Relaxed crystal structures

SrB2O4 (C2/c), relaxed in r2SCAN+rVV10:
{"group": "C2/c", "cell": {"a": 12.457, "b": 4.323, "c": 6.448, "beta": 103.8}, "sites": [["Sr", "4e", 0, 0.2611, 0.25], ["B", "8f", 0.1943, 0.8358, 0.2105], ["O", "8f", 0.091, 0.7393, 0.1402], ["O", "8f", 0.2104, 0.1565, 0.2389]]}

NiB2O4 (C2/c), relaxed in r2SCAN+rVV10:
{"group": "C2/c", "cell": {"a": 9.223, "b": 5.493, "c": 4.413, "beta": 108.43}, "sites": [["Ni", "4e", 0.5, 0.8505, 0.25], ["B", "8f", 0.3157, 0.6077, 0.63], ["O", "8f", 0.6441, 0.851, 0.981], ["O", "8f", 0.3637, 0.5919, 0.9728]]}

BeB2O4 (C2/c), relaxed in r2SCAN+rVV10:
{"group": "C2/c", "cell": {"a": 12.436, "b": 4.751, "c": 4.527, "beta": 107.08}, "sites": [["Be", "4e", 0, 0.0087, 0.25], ["B", "8f", 0.1415, 0.3892, 0.058], ["O", "8f", 0.0669, 0.1785, 0.0503], ["O", "8f", 0.1771, 0.5707, 0.2985]]}

BeB2O4 (P2/c), relaxed in r2SCAN+rVV10:
{"group": "P2/c", "cell": {"a": 6.866, "b": 4.806, "c": 4.504, "beta": 87.51}, "sites": [["Be", "2e", 0, 0.0102, 0.25], ["B", "4g", 0.2395, 0.3914, 0.9198], ["O", "4g", 0.1174, 0.1754, 0.988], ["O", "4g", 0.2984, 0.5761, 0.1249]]}

BeB2O4 (Iba2), relaxed in r2SCAN+rVV10:
{"group": "Iba2", "cell": {"a": 4.832, "b": 11.7, "c": 4.487}, "sites": [["Be", "4a", 0, 0, 0], ["B", "8c", 0.1112, 0.359, 0.191], ["O", "8c", 0.0766, 0.3247, 0.8979], ["O", "8c", 0.1764, 0.0683, 0.7493]]}

KCo2O4 (P21/m), relaxed in r2SCAN+rVV10:
{"group": "P2_1/m", "cell": {"a": 4.852, "b": 5.597, "c": 6.363, "beta": 104}, "sites": [["K", "2e", 0.7022, 0.25, 0.5045], ["Co", "2a", 0, 0, 0], ["Co", "2e", 0.4991, 0.25, -0.0027], ["O", "4f", 0.3838, 0.0014, 0.1569], ["O", "2e", 0.8821, 0.25, 0.1521], ["O", "2e", 0.1195, 0.25, 0.8451]]}

BaB2O4 (C2/c), relaxed in r2SCAN+rVV10:
{"group": "C2/c", "cell": {"a": 13.06, "b": 4.399, "c": 6.988, "beta": 105.95}, "sites": [["Ba", "4e", 0, 0.2616, 0.25], ["B", "8f", 0.1965, 0.8378, 0.2123], ["O", "8f", 0.0963, 0.745, 0.1437], ["O", "8f", 0.2133, 0.1542, 0.2364]]}
